Relaxed structures from a DFT study of the reaction H* + H* → H2(g) (recombinative desorption) at the two atoms of one dimer (Si-H and Si-H) on otherwise clean Si(001)-2×1, with one As atom just under the site

They can include metastable forms and reference structures, such as a clean host or a free molecule. Learned potentials proposed many of the starting structures, and made any amorphous part.

A slab (AsH34Si111, net moment 1 μB), relaxed in r2SCAN+rVV10 with the first 64 atoms held:
146
Lattice="15.3748 0 0 0 15.3748 0 0 0 22.5" pbc="T T F"
H 1.922 0.789 6
H 5.766 0.789 6
H 9.609 0.789 6
H 13.453 0.789 6
H 1.922 3.055 6
H 5.766 3.055 6
H 9.609 3.055 6
H 13.453 3.055 6
H 1.922 4.633 6
H 5.766 4.633 6
H 9.609 4.633 6
H 13.453 4.633 6
H 1.922 6.899 6
H 5.766 6.899 6
H 9.609 6.899 6
H 13.453 6.899 6
H 1.922 8.476 6
H 5.766 8.476 6
H 9.609 8.476 6
H 13.453 8.476 6
H 1.922 10.742 6
H 5.766 10.742 6
H 9.609 10.742 6
H 13.453 10.742 6
H 1.922 12.32 6
H 5.766 12.32 6
H 9.609 12.32 6
H 13.453 12.32 6
H 1.922 14.586 6
H 5.766 14.586 6
H 9.609 14.586 6
H 13.453 14.586 6
Si 1.922 1.922 6.968
Si 5.766 1.922 6.968
Si 9.609 1.922 6.968
Si 13.453 1.922 6.968
Si 1.922 5.766 6.968
Si 5.766 5.766 6.968
Si 9.609 5.766 6.968
Si 13.453 5.766 6.968
Si 1.922 9.609 6.968
Si 5.766 9.609 6.968
Si 9.609 9.609 6.968
Si 13.453 9.609 6.968
Si 1.922 13.453 6.968
Si 5.766 13.453 6.968
Si 9.609 13.453 6.968
Si 13.453 13.453 6.968
Si 0 1.922 8.327
Si 3.844 1.922 8.327
Si 7.687 1.922 8.327
Si 11.531 1.922 8.327
Si 0 5.766 8.327
Si 3.844 5.766 8.327
Si 7.687 5.766 8.327
Si 11.531 5.766 8.327
Si 0 9.609 8.327
Si 3.844 9.609 8.327
Si 7.687 9.609 8.327
Si 11.531 9.609 8.327
Si 0 13.453 8.327
Si 3.844 13.453 8.327
Si 7.687 13.453 8.327
Si 11.531 13.453 8.327
Si 3.857 -0.001 9.689
Si 7.629 0 9.69
Si 11.543 0.001 9.691
Si 15.315 0 9.684
Si 3.889 3.842 9.678
Si 7.669 3.843 9.68
Si 11.588 3.845 9.688
Si 15.356 3.844 9.682
Si 3.853 7.686 9.681
Si 7.633 7.687 9.673
Si 11.571 7.687 9.673
Si 15.324 7.688 9.681
Si 3.896 11.533 9.682
Si 7.67 11.532 9.688
Si 11.585 11.53 9.69
Si 15.354 11.531 9.685
Si 1.943 3.839 10.949
Si 9.597 7.714 10.912
Si 1.945 11.533 10.947
Si 9.624 3.832 10.954
Si 1.899 7.689 10.955
Si 9.629 11.533 10.96
Si 1.891 15.373 10.953
Si 9.578 15.372 10.963
Si 5.787 3.814 11.12
Si 13.48 3.843 11.14
Si 5.744 7.708 11.122
Si 13.441 7.694 11.139
Si 5.787 11.543 11.132
Si 13.477 11.531 11.143
Si 5.737 15.367 11.144
Si 13.426 15.373 11.142
Si 9.703 5.792 12.199
Si 1.917 1.92 12.276
Si 9.612 1.921 12.299
Si 1.93 5.761 12.268
Si 1.92 9.614 12.274
Si 9.642 9.604 12.261
Si 1.922 13.45 12.277
Si 9.615 13.452 12.294
Si 13.462 1.921 12.547
Si 5.685 5.759 12.476
Si 13.469 5.768 12.537
Si 5.737 9.621 12.534
Si 5.745 1.914 12.553
Si 13.452 9.611 12.552
Si 5.763 13.449 12.561
Si 13.458 13.453 12.551
As 7.818 5.767 13.701
Si 7.785 9.579 13.734
Si 0.105 1.817 13.811
Si 7.766 1.77 13.806
Si 3.724 2.026 13.807
Si 11.439 2.011 13.806
Si 3.728 5.65 13.83
Si 11.431 5.716 13.779
Si 0.117 5.865 13.801
Si 0.106 9.509 13.8
Si 3.728 9.727 13.808
Si 11.415 9.665 13.793
Si 3.734 13.346 13.807
Si 11.437 13.351 13.811
Si 0.106 13.558 13.805
Si 7.793 13.551 13.815
Si 8.782 3.724 14.511
Si 0.99 3.839 14.541
Si 2.858 7.695 14.529
Si 0.985 11.534 14.537
Si 8.727 11.552 14.549
Si 2.854 15.371 14.537
Si 10.569 15.368 14.565
Si 8.49 7.711 14.977
Si 10.888 7.684 14.958
Si 10.977 3.877 15.233
Si 0.639 7.688 15.249
Si 10.943 11.506 15.233
Si 3.215 3.831 15.284
Si 3.209 11.537 15.272
Si 0.631 15.373 15.261
Si 8.335 15.358 15.268
H 7.852 7.55 16.313
H 11.35 7.655 16.376

A slab (AsH34Si111, net moment 1 μB), relaxed in r2SCAN+rVV10 with the first 64 atoms held:
146
Lattice="15.3748 0 0 0 15.3748 0 0 0 22.5" pbc="T T F"
H 1.922 0.789 6
H 5.766 0.789 6
H 9.609 0.789 6
H 13.453 0.789 6
H 1.922 3.055 6
H 5.766 3.055 6
H 9.609 3.055 6
H 13.453 3.055 6
H 1.922 4.633 6
H 5.766 4.633 6
H 9.609 4.633 6
H 13.453 4.633 6
H 1.922 6.899 6
H 5.766 6.899 6
H 9.609 6.899 6
H 13.453 6.899 6
H 1.922 8.476 6
H 5.766 8.476 6
H 9.609 8.476 6
H 13.453 8.476 6
H 1.922 10.742 6
H 5.766 10.742 6
H 9.609 10.742 6
H 13.453 10.742 6
H 1.922 12.32 6
H 5.766 12.32 6
H 9.609 12.32 6
H 13.453 12.32 6
H 1.922 14.586 6
H 5.766 14.586 6
H 9.609 14.586 6
H 13.453 14.586 6
Si 1.922 1.922 6.968
Si 5.766 1.922 6.968
Si 9.609 1.922 6.968
Si 13.453 1.922 6.968
Si 1.922 5.766 6.968
Si 5.766 5.766 6.968
Si 9.609 5.766 6.968
Si 13.453 5.766 6.968
Si 1.922 9.609 6.968
Si 5.766 9.609 6.968
Si 9.609 9.609 6.968
Si 13.453 9.609 6.968
Si 1.922 13.453 6.968
Si 5.766 13.453 6.968
Si 9.609 13.453 6.968
Si 13.453 13.453 6.968
Si 0 1.922 8.327
Si 3.844 1.922 8.327
Si 7.687 1.922 8.327
Si 11.531 1.922 8.327
Si 0 5.766 8.327
Si 3.844 5.766 8.327
Si 7.687 5.766 8.327
Si 11.531 5.766 8.327
Si 0 9.609 8.327
Si 3.844 9.609 8.327
Si 7.687 9.609 8.327
Si 11.531 9.609 8.327
Si 0 13.453 8.327
Si 3.844 13.453 8.327
Si 7.687 13.453 8.327
Si 11.531 13.453 8.327
Si 3.911 0 9.683
Si 7.678 -0.001 9.69
Si 11.587 0.001 9.69
Si 15.355 0 9.689
Si 3.863 3.844 9.686
Si 7.64 3.845 9.686
Si 11.554 3.843 9.685
Si 15.316 3.843 9.681
Si 3.894 7.689 9.674
Si 7.658 7.688 9.67
Si 11.583 7.684 9.683
Si 15.351 7.686 9.685
Si 3.863 11.532 9.686
Si 7.632 11.53 9.687
Si 11.548 11.531 9.684
Si 15.314 11.533 9.679
Si 1.955 0.002 10.939
Si 1.896 3.842 10.943
Si 1.946 7.689 10.939
Si 9.614 7.691 10.931
Si 1.892 11.535 10.94
Si 9.638 0.003 10.964
Si 9.593 3.821 10.956
Si 9.587 11.527 10.952
Si 5.798 0.003 11.142
Si 13.477 0.004 11.149
Si 5.749 3.824 11.136
Si 13.434 3.832 11.139
Si 5.782 7.715 11.121
Si 13.47 7.681 11.141
Si 5.741 11.539 11.143
Si 13.429 11.538 11.133
Si 9.657 5.764 12.228
Si 1.929 1.921 12.272
Si 9.634 1.914 12.306
Si 1.932 5.768 12.266
Si 1.918 9.611 12.264
Si 9.577 9.599 12.258
Si 9.605 13.446 12.282
Si 1.923 13.456 12.268
Si 5.725 5.78 12.49
Si 13.458 5.754 12.542
Si 13.462 9.613 12.531
Si 5.786 1.914 12.564
Si 13.445 1.923 12.565
Si 5.76 9.62 12.551
Si 5.772 13.459 12.557
Si 13.449 13.451 12.552
As 7.816 5.706 13.743
Si 3.75 1.811 13.803
Si 11.421 1.863 13.823
Si 0.109 2.032 13.802
Si 7.81 2.047 13.822
Si 0.113 5.65 13.803
Si 11.418 5.743 13.78
Si 3.742 5.879 13.816
Si 3.731 9.505 13.797
Si 11.42 9.575 13.752
Si 0.105 9.716 13.802
Si 7.798 9.681 13.783
Si 0.105 13.349 13.8
Si 7.797 13.361 13.818
Si 3.739 13.565 13.803
Si 11.427 13.569 13.816
Si 0.991 0.002 14.536
Si 8.697 0.02 14.539
Si 2.864 3.838 14.536
Si 0.991 7.685 14.532
Si 2.854 11.537 14.536
Si 10.496 11.566 14.537
Si 10.661 3.818 14.869
Si 8.37 7.712 14.942
Si 10.772 7.67 14.982
Si 10.915 0.017 15.24
Si 8.287 11.513 15.244
Si 3.215 0.002 15.265
Si 0.641 3.84 15.268
Si 8.287 3.859 15.337
Si 3.215 7.698 15.27
Si 0.63 11.534 15.254
H 7.793 7.545 16.305
H 11.275 7.689 16.385
